Relaxed crystal structures

Al5Sb3Te3 (Cm), relaxed in r2SCAN+rVV10:
{"group": "Cm", "cell": {"a": 18.752, "b": 4.28, "c": 8.575, "beta": 103.23}, "sites": [["Al", "2a", 0, 0, 0.5], ["Al", "2a", 0.6668, 0, 0.8469], ["Al", "2a", 0.6641, 0, 0.3146], ["Al", "2a", 0.3356, 0, 0.6621], ["Al", "2a", 0.3368, 0, 0.171], ["Sb", "2a", 0.5855, 0, 0.5422], ["Sb", "2a", 0.2541, 0, 0.8763], ["Sb", "2a", 0.2506, 0, 0.3729], ["Te", "2a", 0.5781, 0, 0.035], ["Te", "2a", 0.9242, 0, 0.7265], ["Te", "2a", 0.9256, 0, 0.1966]]}

Al5Sb3Te3 (P2221), relaxed in r2SCAN+rVV10:
{"group": "P222_1", "cell": {"a": 17.894, "b": 6.137, "c": 6.08}, "sites": [["Al", "2a", 0.2411, 0, 0], ["Al", "2a", 0.5861, 0, 0], ["Al", "2b", 0.0705, 0.5, 0], ["Al", "2b", 0.4128, 0.5, 0], ["Al", "2b", 0.7601, 0.5, 0], ["Te", "2c", 0, 0.2321, 0.25], ["Te", "4e", 0.153, 0.7635, 0.2609], ["Sb", "4e", 0.3267, 0.2492, 0.2519], ["Sb", "2d", 0.5, 0.7492, 0.25]]}
